Relaxed surfaces of Ti6Ru6P5As (P-62m)

Miller indices refer to the conventional cell with roughly a = 6.2 Å, c = 7.4 Å. A slab's termination, or an adsorbate's site, needn't be the most stable one. Unless it was free, the lattice is the bulk crystal's, which may come from another functional.

A (11-22) slab (5 As, 25 P, 30 Ru and 30 Ti atoms), relaxed in r2SCAN+rVV10 with the first 30 atoms held:
90
Lattice="9.6862 0 0 0 10.7608 0 0 0 25.4382" pbc="T T F"
Ti 7.716 2.258 10.742
Ti 7.716 8.503 10.742
Ti 2.861 3.092 10.756
Ti 2.861 7.669 10.756
P 5.14 1.793 10.938
P 0.285 3.587 10.929
P 0.285 7.174 10.929
P 5.14 8.967 10.938
As 1.716 0 12.125
Ru 8.924 0 12.116
P 6.56 5.38 12.125
Ru 4.157 5.38 12.179
Ti 6.24 0 12.508
Ti 1.419 5.38 12.481
Ru 3.687 1.371 12.741
Ru 8.455 4.01 12.678
Ru 8.455 6.751 12.678
Ru 3.687 9.39 12.741
Ti 0.869 2.288 13.139
Ti 5.723 3.122 13.125
Ti 5.723 7.639 13.125
Ti 0.869 8.472 13.139
P 7.979 1.793 13.312
P 3.148 3.587 13.322
P 3.148 7.174 13.322
P 7.979 8.967 13.312
P 4.567 0 14.508
Ru 6.932 5.38 14.5
As 9.41 5.38 14.508
Ru 2.164 0 14.563
As 6.29 0 7.11
P 1.33 5.38 7.232
Ru 3.871 0 7.744
Ru 8.721 5.38 7.752
Ti 5.558 5.38 7.926
Ti 0.749 0 7.959
Ru 3.048 3.988 8.072
Ru 3.048 6.772 8.072
Ru 8.098 1.378 8.233
Ru 8.098 9.383 8.233
P 7.235 3.584 8.333
P 7.235 7.177 8.333
P 2.434 1.803 8.351
Ti 5.073 2.235 8.427
Ti 0.245 3.184 8.379
Ti 0.245 7.577 8.379
Ti 5.073 8.526 8.427
P 2.434 8.958 8.351
Ru 6.049 0 9.699
Ru 1.209 5.38 9.676
As 3.731 5.38 9.836
P 8.426 0 9.946
Ti 3.358 0 10.084
Ti 8.23 5.38 10.101
Ru 0.753 1.369 10.194
Ru 0.753 9.392 10.194
Ru 5.791 4.01 10.359
Ru 5.791 6.751 10.359
Ti 4.122 5.38 14.937
Ti 8.948 0 14.954
Ru 6.541 1.325 15.242
Ru 6.541 9.436 15.242
Ru 1.731 4.036 15.268
Ru 1.731 6.725 15.268
Ti 3.688 2.208 15.457
Ti 8.486 3.151 15.459
Ti 8.486 7.609 15.459
Ti 3.688 8.553 15.457
P 1.033 1.778 15.571
P 5.868 3.598 15.562
P 5.868 7.163 15.562
P 1.033 8.983 15.571
Ru 4.653 0 16.8
Ru 9.641 5.38 16.989
Ti 1.857 0 17.233
Ru 9.042 1.372 17.227
Ru 4.129 4.027 17.192
Ti 6.656 5.38 17.203
Ru 4.129 6.734 17.192
Ru 9.042 9.389 17.227
P 2.234 5.38 17.317
As 7.019 0 17.541
Ti 6.18 2.476 17.696
Ti 1.385 2.931 17.681
Ti 1.385 7.829 17.681
Ti 6.18 8.285 17.696
P 3.625 1.804 18.042
P 8.427 3.591 17.991
P 8.427 7.17 17.991
P 3.625 8.957 18.042

A (10-11) slab (3 As, 15 P, 18 Ru and 18 Ti atoms), relaxed in r2SCAN+rVV10 with the first 18 atoms held:
54
Lattice="6.2128 0 0 3.1064 9.1746 0 0 0 27.0146" pbc="T T F"
Ru 7.796 7.564 11.708
P 6.213 2.405 12.401
Ti 7.534 4.677 12.443
Ru 2.315 2.123 12.719
Ru 5.421 6.76 12.818
Ti 3.605 9.029 12.769
P 6.213 9.029 12.769
Ti 4.428 4.206 13.094
P 3.106 6.478 13.136
Ru 4.689 1.319 13.829
P 6.213 5.427 14.589
Ti 7.517 7.705 14.598
Ru 2.315 0.515 14.94
As 3.106 2.864 14.948
Ti 6.677 2.864 14.948
Ru 2.315 5.212 14.956
P 6.213 0.301 15.306
Ti 4.41 7.198 15.298
Ru 1.605 1.964 7.767
P 6.05 3.405 8.131
P 3.077 5.891 8.06
Ti 4.249 8.196 8.197
Ti 3.572 3.12 8.528
P 3.178 0.441 8.561
Ru 5.347 5.67 8.557
Ru 5.426 1.056 8.673
Ti 7.555 7.493 8.821
Ru 1.603 4.521 9.378
Ti 1.34 1.746 10.155
P 3.089 8.676 10.32
Ru 5.447 3.569 10.495
Ru 5.419 8.287 10.505
Ti 3.575 6.03 10.57
As 6.287 5.935 10.685
Ti 4.35 1.164 10.942
P 3.106 3.48 10.969
Ru 4.695 4.392 16.056
P 6.201 8.365 16.692
Ti 4.354 1.525 16.792
P 3.19 5.964 17.009
Ti 6.741 5.858 17.107
Ru 8.533 8.283 17.244
Ru 2.328 3.696 17.267
P 6.214 3.213 17.376
Ti 1.295 0.951 17.564
Ru 4.713 7.337 18.254
Ti 4.439 4.334 18.851
Ru 5.442 1.688 19.011
P 3.072 2.083 19.047
Ru 2.276 6.114 19.04
Ti 6.756 8.605 19.106
Ti 7.363 3.705 19.487
P 6.178 5.983 19.619
As 3.137 8.564 19.689

A (10-12) slab (4 As, 20 P, 24 Ru and 24 Ti atoms), relaxed in r2SCAN+rVV10 with the first 27 atoms held:
72
Lattice="6.2128 0 0 0 13.0774 0 0 0 26.4367" pbc="T T F"
Ti 1.304 8.192 10.898
Ru 2.315 10.661 11.391
Ru 5.421 4.179 11.472
P 3.106 3.807 11.678
P 0 10.337 11.666
P 0 6.334 12.182
Ti 3.605 6.334 12.182
Ti 0.464 12.873 12.182
As 3.106 12.873 12.182
P 0 2.331 12.697
P 3.106 8.861 12.685
Ru 5.421 8.49 12.891
Ru 2.315 2.007 12.972
Ti 1.304 4.476 13.465
Ti 4.428 10.99 13.482
Ru 1.583 7.362 13.67
Ru 4.689 0.879 13.751
Ti 1.321 10.329 13.939
Ti 4.41 3.765 13.956
Ru 5.421 6.234 14.449
Ru 2.315 12.829 14.53
P 3.106 5.91 14.723
P 0 12.457 14.736
Ti 0.499 1.907 15.239
P 3.106 1.907 15.239
As 0 8.446 15.239
Ti 3.57 8.446 15.239
As 5.575 4.827 7.628
Ti 0.994 1.042 7.716
Ti 4.367 7.172 7.723
Ru 4.738 10.147 8.064
Ti 4.498 12.956 8.113
Ru 1.518 3.676 8.232
Ti 1.398 6.313 8.202
P 3.148 1.95 8.442
P 0.119 8.418 8.416
Ru 2.436 8.788 8.641
Ru 5.459 2.401 8.687
P 2.889 11.07 8.848
Ti 0.497 10.826 9.249
Ti 3.636 4.361 9.27
P 6.207 0.335 9.813
P 3.156 6.842 9.812
Ru 2.305 13.071 9.799
Ru 5.503 6.439 9.877
Ti 1.292 2.563 10.415
Ti 4.466 8.974 10.37
Ru 4.641 11.771 10.499
Ru 1.534 5.285 10.638
Ti 4.381 1.7 10.921
P 0.019 4.397 15.633
P 3.114 10.94 15.651
Ru 2.344 4.071 16.111
Ru 5.426 10.674 16.168
Ti 4.422 0.065 16.448
Ti 1.336 6.559 16.442
Ru 4.705 2.915 16.695
Ru 1.613 9.514 16.829
Ti 4.408 5.7 16.985
Ti 1.309 12.264 17.036
Ru 2.331 1.679 17.4
Ru 5.421 8.248 17.527
P 0.014 1.347 17.785
P 3.116 7.871 17.784
Ti 0.508 3.895 18.007
Ti 3.592 10.45 18.065
P 0.051 10.197 18.432
Ru 2.294 5.753 18.52
P 0.004 6.3 18.606
Ru 5.434 12.276 18.562
P 3.13 12.848 18.626
As 3.291 3.577 18.657

A (11-23) slab (6 As, 30 P, 36 Ru and 36 Ti atoms), relaxed in r2SCAN+rVV10 with the first 44 atoms held:
108
Lattice="10.7608 0 0 5.3804 11.9193 0 0 0 26.603" pbc="T T F"
P 1.793 1.041 11.161
P 8.967 1.041 11.161
Ru 5.38 7.013 11.223
Ti 2.288 3.6 11.506
Ti 8.472 3.6 11.506
Ru 9.39 6.441 11.68
Ru 12.132 6.441 11.68
P 5.38 9.378 11.651
Ti 10.761 8.988 11.962
P 3.587 5.796 12.141
P 7.174 5.796 12.141
Ru 10.761 11.697 12.115
Ti 7.639 8.359 12.464
Ti 13.883 8.359 12.464
As 5.38 2.204 12.619
Ru 6.751 11.125 12.571
Ru 14.77 11.125 12.571
Ti 10.761 1.842 12.908
P 8.967 10.532 13.097
P 12.554 10.532 13.097
Ru 10.761 4.585 13.16
Ti 3.092 1.171 13.443
Ti 7.669 1.171 13.443
Ru 4.01 4.012 13.617
Ru 6.751 4.012 13.617
P 10.761 6.95 13.587
Ti 5.38 6.56 13.898
P 1.793 3.367 14.078
P 8.967 3.367 14.078
Ru 5.38 9.269 14.052
Ti 8.503 5.93 14.4
Ti 13.019 5.93 14.4
Ru 9.39 8.696 14.508
Ru 12.132 8.696 14.508
As 5.38 11.695 14.556
Ti 10.761 11.332 14.845
P 7.174 8.103 15.034
P 14.348 8.103 15.034
Ru 5.38 2.156 15.097
Ti 7.669 10.662 15.38
Ti 13.853 10.662 15.38
P 5.38 4.521 15.524
Ru 1.371 1.583 15.553
Ru 9.39 1.583 15.553
P 10.761 2.853 7.708
Ru 10.761 0.54 7.758
Ru 9.333 11.842 8.184
Ru 12.189 11.842 8.184
Ti 5.38 2.121 8.339
P 7.151 10.865 8.312
P 14.371 10.865 8.312
As 5.38 7.417 8.478
Ti 2.17 1.529 8.658
Ti 8.59 1.529 8.658
Ru 5.38 5.019 8.7
Ru 9.386 4.33 8.917
Ru 12.136 4.33 8.917
P 3.55 3.623 9.102
P 7.211 3.623 9.102
Ti 10.761 6.683 9.218
Ru 10.761 9.445 9.306
Ti 3.204 6.138 9.685
Ti 7.557 6.138 9.685
Ru 6.76 8.959 9.818
Ru 14.761 8.959 9.818
P 10.761 11.681 9.864
Ru 10.761 2.158 10.102
P 8.969 8.25 10.144
P 12.553 8.25 10.144
Ti 5.38 11.437 10.066
Ti 8.496 10.77 10.535
Ti 13.025 10.77 10.535
Ru 4.009 1.65 10.562
Ru 6.752 1.65 10.562
As 10.761 4.548 10.8
Ti 5.38 4.225 10.943
Ti 10.761 4.041 15.841
P 3.603 0.88 15.873
P 7.157 0.88 15.873
Ru 10.761 6.964 16.062
Ti 3.174 3.455 16.25
Ti 7.587 3.455 16.25
Ru 4.04 6.286 16.587
Ru 6.72 6.286 16.587
P 8.968 5.601 16.826
P 12.554 5.601 16.826
Ti 5.38 8.715 16.786
Ru 5.38 11.5 16.98
Ti 8.466 8.161 17.146
Ti 13.056 8.161 17.146
Ru 9.473 10.761 17.125
Ru 12.049 10.761 17.125
Ti 5.38 1.326 17.651
P 10.761 1.714 17.755
Ru 5.38 4.154 17.798
P 7.18 10.202 17.895
P 14.342 10.202 17.895
Ti 2.436 0.746 17.978
Ti 8.325 0.746 17.978
Ru 9.393 3.542 18.052
Ru 12.129 3.542 18.052
As 10.761 8.681 18.101
Ti 10.761 5.908 18.466
P 3.592 2.823 18.8
P 7.168 2.823 18.8
As 5.38 6.519 18.797
Ti 3.1 5.264 18.853
Ti 7.661 5.264 18.853
